Relaxed structures from a DFT study of interstitial H near the interface of nitrided SiO2 on the polar faces of 4H-SiC

They can include metastable forms and reference structures, such as a clean host or a free molecule. Learned potentials proposed many of the starting structures, and made any amorphous part.

A periodic cell (C166H7N26O124Si244, charge -1), relaxed in HSE06:
567
Lattice="10.6704 11.089 0 -11.524 11.089 0 -0.4669 -0.38 26.8402" pbc="T T T"
C -3.531 11.794 0.556
C 7.564 11.793 0.563
C 3.29 7.294 0.705
C 0.206 7.946 0.696
C -9.489 13.152 0.73
C 1.606 13.153 0.732
C 2.861 18.381 0.7
C -0.224 19.034 0.686
C -0.964 2.941 0.822
C -4.76 6.518 0.763
C -1.392 14.032 0.821
C -5.186 17.607 0.76
C 1.217 5.06 0.885
N -2.721 8.787 0.911
N 8.375 8.787 0.912
N -5.689 9.567 0.893
N 5.408 9.567 0.895
N -0.55 10.971 0.921
N 10.546 10.97 0.921
N -6.514 12.466 0.95
C 0.79 16.149 0.885
N -1.848 5.824 1.032
N -8.645 10.25 0.964
N 2.453 10.25 0.966
N 4.582 12.466 0.952
N -4.427 14.697 0.996
N 6.671 14.697 0.997
N -7.328 15.374 0.998
N 3.77 15.374 0.997
N -2.277 16.912 1.031
Si -6.07 7.855 1.302
Si 5.029 7.855 1.304
Si -1.049 9.288 1.317
Si -3.991 10.009 1.274
Si 7.106 10.009 1.278
Si -1.791 12.225 1.327
Si 9.306 12.224 1.329
Si 1.565 19.639 1.345
Si -1.476 20.376 1.315
Si 0.769 3.333 1.446
Si 2.948 5.518 1.444
Si -3.05 7.077 1.421
Si 1.994 8.551 1.35
Si -6.956 10.759 1.387
Si 4.141 10.759 1.389
Si -9.944 11.414 1.378
Si 1.153 11.415 1.379
Si -4.839 12.992 1.371
Si 6.257 12.992 1.374
Si -7.761 13.679 1.386
Si 3.336 13.679 1.387
Si 0.341 14.423 1.446
Si 2.521 16.607 1.443
Si -3.478 18.166 1.422
Si -2.319 4.136 1.455
Si -0.159 6.25 1.486
Si -2.748 15.226 1.455
Si -5.68 15.868 1.455
Si 5.418 15.867 1.456
Si -0.588 17.339 1.481
C -6.104 7.773 3.213
C 4.995 7.773 3.215
C 1.993 8.496 3.244
C -0.97 9.238 3.225
C -3.966 10.03 3.2
C 7.131 10.03 3.202
C -1.838 12.223 3.228
C 9.259 12.222 3.23
C 1.565 19.585 3.24
C -1.397 20.327 3.224
C 0.749 3.333 3.309
C -2.264 4.087 3.318
C 2.884 5.565 3.31
C -0.119 6.287 3.334
C -3.119 7.057 3.293
C -6.954 10.733 3.268
C 4.144 10.733 3.27
C -9.944 11.468 3.265
C 1.154 11.468 3.265
C -4.811 12.945 3.258
C 6.286 12.945 3.261
C -7.809 13.68 3.277
C 3.288 13.68 3.277
C 0.322 14.423 3.309
C -2.691 15.177 3.318
C -5.666 15.918 3.318
C 5.431 15.918 3.319
C 2.457 16.654 3.309
C -0.546 17.377 3.331
C -3.545 18.146 3.294
Si 0.302 1.604 3.899
Si 2.456 3.829 3.927
Si -0.548 4.56 3.937
Si -3.539 5.329 3.936
Si 4.585 6.063 3.92
Si 1.592 6.787 3.922
Si -1.408 7.538 3.918
Si -4.398 8.299 3.873
Si 6.7 8.298 3.875
Si -7.388 9.005 3.877
Si 3.711 9.005 3.878
Si 0.723 9.739 3.886
Si -2.258 10.487 3.858
Si 8.84 10.486 3.86
Si -5.246 11.229 3.893
Si 5.852 11.229 3.895
Si -8.236 11.958 3.907
Si 2.862 11.959 3.907
Si -0.125 12.694 3.898
Si -3.115 13.442 3.904
Si 7.983 13.44 3.906
Si -6.095 14.179 3.912
Si 5.002 14.178 3.913
Si 2.029 14.919 3.927
Si -0.975 15.651 3.936
Si -3.966 16.418 3.937
Si 4.158 17.153 3.919
Si 1.164 17.876 3.92
Si -1.834 18.627 3.918
Si 0.296 20.827 3.886
C 0.302 1.605 5.787
C 2.449 3.833 5.806
C -0.546 4.567 5.812
C -3.538 5.323 5.813
C 4.582 6.062 5.803
C 1.589 6.789 5.807
C -1.409 7.536 5.801
C -4.402 8.282 5.778
C 6.696 8.281 5.78
C -7.386 9.002 5.781
C 3.712 9.002 5.782
C 0.728 9.735 5.78
C -2.26 10.479 5.761
C 8.838 10.477 5.763
C -5.247 11.226 5.79
C 5.851 11.225 5.792
C -8.233 11.96 5.797
C 2.865 11.961 5.796
C -0.125 12.695 5.786
C -3.11 13.439 5.793
C 7.988 13.437 5.795
C -6.09 14.181 5.797
C 5.008 14.181 5.798
C 2.023 14.922 5.806
C -0.973 15.657 5.811
C -3.965 16.413 5.813
C 4.155 17.151 5.802
C 1.162 17.879 5.806
C -1.835 18.625 5.801
C 0.301 20.823 5.781
Si 0.738 3.332 6.416
Si -2.262 4.082 6.414
Si 2.878 5.561 6.422
Si -0.127 6.303 6.416
Si -3.117 7.049 6.425
Si -6.102 7.783 6.424
Si 4.997 7.782 6.425
Si 2.009 8.511 6.428
Si -0.978 9.257 6.417
Si -3.967 9.997 6.412
Si 7.131 9.996 6.415
Si -6.955 10.727 6.419
Si 4.143 10.727 6.419
Si -9.942 11.456 6.407
Si 1.156 11.457 6.404
Si -1.832 12.197 6.4
Si 9.266 12.195 6.403
Si -4.815 12.947 6.423
Si 6.283 12.946 6.424
Si -7.794 13.687 6.418
Si 3.303 13.688 6.418
Si 0.311 14.423 6.415
Si -2.689 15.172 6.414
Si -5.67 15.911 6.429
Si 5.427 15.911 6.429
Si 2.451 16.651 6.422
Si -0.553 17.392 6.419
Si -3.543 18.137 6.428
Si 1.582 19.6 6.431
Si -1.405 20.344 6.421
C -1.404 1.098 8.279
C 0.738 3.333 8.294
C -2.267 4.086 8.283
C -5.246 4.819 8.313
C 2.88 5.56 8.296
C -0.132 6.307 8.289
C -3.114 7.043 8.315
C -6.102 7.776 8.312
C 4.995 7.775 8.312
C -9.09 8.509 8.325
C 2.008 8.508 8.322
C -0.976 9.258 8.307
C -3.968 9.993 8.303
C 7.13 9.991 8.305
C -6.956 10.725 8.312
C 4.142 10.723 8.312
C -9.939 11.449 8.284
C 1.16 11.451 8.28
C -1.832 12.191 8.275
C -4.815 12.95 8.309
C 6.283 12.948 8.31
C -7.789 13.689 8.292
C 3.31 13.69 8.292
C 0.313 14.424 8.292
C -2.693 15.177 8.282
C -5.673 15.908 8.313
C 2.455 16.649 8.296
C -0.557 17.396 8.291
C -3.539 18.131 8.316
C -1.402 20.345 8.311
Si -1.002 2.832 8.869
Si -3.963 3.589 8.939
Si 1.166 5.093 8.891
Si -1.827 5.802 8.935
Si -4.823 6.545 8.947
Si -2.682 8.771 8.941
Si -5.675 9.493 8.948
Si 5.424 9.491 8.95
Si -11.639 10.976 8.946
Si -0.54 10.982 8.936
Si -3.535 11.717 8.936
Si 7.563 11.713 8.939
Si -6.524 12.454 8.941
Si 4.574 12.451 8.941
Si -9.486 13.162 8.891
Si 1.611 13.165 8.889
Si -1.428 13.925 8.868
Si -4.388 14.681 8.941
Si 0.74 16.183 8.894
Si -2.251 16.891 8.942
Si -5.247 17.633 8.95
Si -3.108 19.857 8.949
Si -7.807 7.277 8.961
Si 3.292 7.276 8.958
Si 0.295 8.019 8.953
Si -8.665 10.232 8.959
Si 2.433 10.232 8.955
Si -7.377 15.413 8.95
Si 3.72 15.414 8.951
Si -0.133 19.107 8.962
C -1.011 2.828 10.715
C 1.166 5.104 10.748
C -9.477 13.149 10.748
C 1.623 13.153 10.745
C -1.435 13.921 10.712
C 0.745 16.194 10.748
C -3.955 3.593 10.829
C -1.823 5.797 10.834
C -4.819 6.543 10.84
C -2.68 8.777 10.831
C -5.681 9.482 10.844
C 5.417 9.479 10.845
C -11.632 10.979 10.85
C -0.532 10.989 10.836
C -3.532 11.721 10.829
C 7.564 11.717 10.832
C 4.57 12.45 10.831
C -6.528 12.454 10.83
C -4.379 14.685 10.829
C -2.244 16.887 10.837
C -5.244 17.629 10.839
C -3.107 19.862 10.837
C -7.814 7.267 10.862
C 3.283 7.266 10.859
C 0.282 8.014 10.858
C -8.671 10.226 10.864
C 2.427 10.224 10.861
C -7.376 15.414 10.852
C 3.726 15.414 10.853
C -0.145 19.101 10.865
Si 0.734 3.328 11.142
Si 0.308 14.423 11.146
Si -1.386 1.135 11.443
Si -2.228 4.058 11.439
Si -3.104 7.046 11.435
Si -1.811 12.232 11.435
Si -4.82 12.964 11.44
Si 6.276 12.957 11.44
Si -2.649 15.153 11.449
Si -5.229 4.819 11.478
Si 2.846 5.536 11.487
Si -0.119 6.272 11.489
Si 4.992 7.745 11.495
Si -6.111 7.75 11.495
Si -9.111 8.493 11.49
Si 1.989 8.49 11.483
Si -0.976 9.279 11.474
Si -3.976 9.999 11.452
Si 7.123 9.992 11.459
Si -6.955 10.727 11.458
Si 4.144 10.72 11.459
Si -9.934 11.476 11.511
Si 1.167 11.48 11.5
Si -7.818 13.687 11.461
Si 3.282 13.686 11.458
Si -5.656 15.907 11.48
Si 2.421 16.625 11.492
Si -0.54 17.36 11.508
Si -3.527 18.13 11.451
Si -1.408 20.353 11.503
C 0.734 3.322 12.864
C 0.306 14.418 12.867
C -1.369 1.161 13.339
C -3.096 7.059 13.297
C -3.987 10.01 13.334
C 7.11 10.003 13.339
C -6.957 10.716 13.341
C 4.139 10.706 13.346
C -1.792 12.257 13.329
C -4.836 12.976 13.305
C 6.259 12.969 13.306
C -3.522 18.136 13.303
C -2.192 4.044 13.355
C -5.186 4.829 13.39
C 2.821 5.498 13.417
C -0.129 6.249 13.439
C -6.129 7.723 13.415
C 4.972 7.715 13.408
C -9.125 8.486 13.366
C 1.971 8.478 13.366
C -0.981 9.312 13.381
C -7.836 13.699 13.366
C 3.267 13.696 13.361
C -2.609 15.139 13.357
C -5.622 15.915 13.38
C 2.407 16.584 13.421
C -0.537 17.329 13.445
C -1.422 20.371 13.411
C -9.935 11.496 13.494
C 1.169 11.499 13.477
Si 0.359 1.832 13.889
Si -2.689 2.349 13.924
Si 2.212 3.732 13.877
Si -0.372 4.376 13.892
Si -3.428 5.33 13.919
Si -7.416 8.992 13.925
Si 3.691 8.974 13.922
Si -2.293 10.555 13.938
Si 5.831 11.243 13.94
Si -5.269 11.256 13.937
Si -0.061 12.925 13.882
Si -3.11 13.453 13.92
Si 1.787 14.816 13.876
Si -0.787 15.475 13.93
Si -3.86 16.417 13.941
Si 4.553 5.954 14.043
Si -1.417 7.584 13.953
Si -4.398 8.265 13.963
Si 6.711 8.251 13.978
Si 8.804 10.535 13.955
Si -8.191 11.975 13.999
Si 2.909 11.974 13.992
Si -6.1 14.221 13.99
Si 4.997 14.213 13.984
Si -1.853 18.621 14.037
Si -6.543 5.959 14.05
Si 1.568 6.727 14.076
Si -10.393 9.724 14.084
Si 0.726 9.739 14.059
Si 1.155 17.826 14.085
C 0.736 3.298 15.175
C 0.332 14.354 15.176
H -4.379 8.261 15.443
O -3.13 5.464 15.53
H 6.713 8.267 15.452
O 3.492 8.934 15.544
O -7.613 8.998 15.543
O -3.625 16.503 15.528
O -2.717 2.189 15.562
O -2.552 10.735 15.571
O 8.539 10.742 15.582
O -7.883 12.067 15.618
O 3.208 12.057 15.615
O -3.127 13.274 15.554
O 4.52 5.666 15.675
N -1.585 7.789 15.667
N -5.227 11.508 15.677
N 5.865 11.502 15.68
N 4.944 14.191 15.746
O 4.142 16.762 15.689
N -2.013 18.746 15.721
N 0.752 9.425 15.804
N -6.15 14.203 15.75
N 1.297 17.906 15.848
N 0.29 20.493 15.818
N 1.63 6.793 15.855
Si -3.605 11.847 16.176
Si 7.485 11.841 16.187
H 0.722 3.271 16.263
Si 2.141 8.43 16.282
Si -8.96 8.464 16.285
Si -6.469 12.567 16.281
Si 4.621 12.553 16.28
H 0.321 14.324 16.262
Si -2.103 6.333 16.426
O -1.006 16.524 16.472
O -0.737 5.453 16.696
Si -0.603 8.79 16.689
Si -6.519 15.601 16.735
Si 4.594 15.584 16.728
Si -2.626 17.184 16.669
Si -1.073 19.773 16.692
Si 0.233 17.322 17.112
Si 0.611 6.264 17.173
O -3.613 18.256 17.522
O -4.963 5.177 17.704
O -2.872 6.779 17.746
O 0.028 7.69 17.713
H -2.795 16.132 17.739
O -5.479 16.326 17.737
O -0.353 18.725 17.72
O 2.596 8.405 17.814
O -8.487 8.489 17.809
O -1.264 9.737 17.819
O -3.616 11.953 17.755
O 7.466 11.959 17.766
O -7.626 15.005 17.814
O 3.511 15.026 17.84
O -1.727 20.727 17.835
O -6.632 12.603 17.897
O 4.452 12.6 17.894
Si -4.727 17.581 18.448
Si -4.218 6.352 18.517
O 1.148 5.669 18.607
O 0.761 16.726 18.572
O -5.135 7.674 18.696
Si -7.552 13.668 18.732
Si 3.551 13.672 18.739
O 0.269 0.628 18.818
O 5.724 7.678 18.767
O -0.258 11.852 18.894
O -9.035 13.068 18.94
O 2.053 13.1 18.919
O 1.913 10.439 19.223
Si -1.116 10.508 19.224
Si -3.938 11.459 19.244
Si -1.516 21.526 19.204
Si 2.394 8.9 19.322
O -5.122 10.347 19.285
O 5.997 10.355 19.327
Si 7.188 11.454 19.263
Si -8.628 8.863 19.352
O -9.019 10.429 19.425
Si 1.234 11.875 19.531
Si -9.823 11.827 19.565
Si -5.573 8.843 19.73
Si 5.422 8.89 19.773
O -2.59 10.763 19.751
O 8.563 10.809 19.757
O -4.057 17.072 19.835
O -3.66 5.811 19.927
Si 0.667 6.394 20.017
O -7.155 8.757 19.999
O 3.832 8.951 20.04
Si 0.268 17.462 19.968
O -0.966 6.207 20.119
O 1.38 7.868 20.07
O -4.128 12.798 20.119
O 6.992 12.801 20.133
O -1.365 17.317 20.081
O 1.011 18.923 20.065
O 4.16 13.837 20.22
O -6.945 13.859 20.211
O -0.404 9.872 20.577
O -0.816 20.906 20.572
Si -2.299 5.507 20.745
Si -2.74 16.649 20.65
O -2.183 3.881 20.849
O -2.668 15.012 20.752
O -4.857 8.498 21.13
O 6.096 8.507 21.183
O -10.146 11.983 21.161
O 1.044 11.967 21.151
Si -3.19 2.698 21.325
Si -3.634 13.825 21.279
O 1.185 5.696 21.392
O 0.764 16.762 21.363
Si -6.419 13.701 21.722
Si 4.689 13.682 21.734
Si -10.908 10.697 21.825
Si 0.212 10.733 21.826
O -5.009 14.487 21.846
O 6.102 14.465 21.866
O -2.531 6.105 22.22
O 7.593 10.422 22.153
O -3.461 10.45 22.166
O -6.089 12.174 22.172
O 5.017 12.156 22.187
O -2.971 17.191 22.159
O -2.47 1.84 22.499
Si -4.457 9.233 22.491
Si 6.59 9.22 22.519
O -2.897 12.979 22.461
O -7.544 14.21 22.748
O -0.589 0.059 22.78
O -9.844 9.95 22.796
O 1.239 9.953 22.811
O -0.984 11.248 22.758
O 3.565 14.198 22.756
Si 1.29 5.794 22.995
Si 8.524 11.422 22.997
Si -2.548 11.486 22.985
Si 0.867 16.871 22.962
O -5.739 9.83 23.264
O 7.354 8.145 23.4
O -3.727 8.167 23.416
O 5.356 9.837 23.355
Si -3.785 17.681 23.439
O 1.916 18.001 23.447
O 1.838 4.381 23.523
Si -3.362 6.611 23.485
O 2.336 6.928 23.461
Si -6.228 11.335 23.546
O 1.414 15.459 23.498
Si 4.861 11.346 23.579
O -4.702 5.726 23.681
O -5.123 16.796 23.671
O -0.509 17.202 23.735
O -0.094 6.12 23.753
O -7.784 11.296 23.891
O 3.297 11.317 23.894
Si 3.186 3.674 24.027
Si 2.755 14.759 24.022
Si -9.065 10.369 24.156
Si 2.029 10.375 24.166
O 8.164 11.11 24.563
O -2.888 11.159 24.554
O -6.523 7.329 24.693
O 4.584 7.324 24.684
O 4.199 4.693 24.768
Si -5.812 5.878 24.833
Si 5.299 5.873 24.826
O -2.457 6.539 24.803
Si -8.121 7.524 24.789
Si 2.99 7.534 24.797
O -5.376 11.971 24.791
O 5.7 12.006 24.82
O 3.764 15.784 24.764
O -2.875 17.614 24.757
O -8.562 9.052 24.921
O 2.553 9.064 24.925
Si -0.972 6.054 25.108
O -10.004 11.241 25.133
O 1.085 11.24 25.144
O -8.878 13.647 25.069
O 2.21 13.65 25.07
Si -1.393 17.144 25.086
O -0.043 2.177 25.234
O -0.478 13.267 25.236
O -2.813 2.37 25.372
O -3.253 13.481 25.376
O -1.118 4.478 25.49
Si -3.914 11.976 25.519
Si 7.172 11.968 25.528
O -1.536 15.573 25.491
Si 1.435 1.668 25.692
Si 1.001 12.76 25.695
Si -1.355 2.918 25.846
Si -1.786 14.016 25.846
O 2.545 6.727 26.141
O -0.3 7.143 26.143
O 2.109 17.807 26.137
O -0.737 18.236 26.131
O -5 5.876 26.222
O -5.419 16.968 26.22
H 0.788 4.686 26.637
H 0.362 15.775 26.636
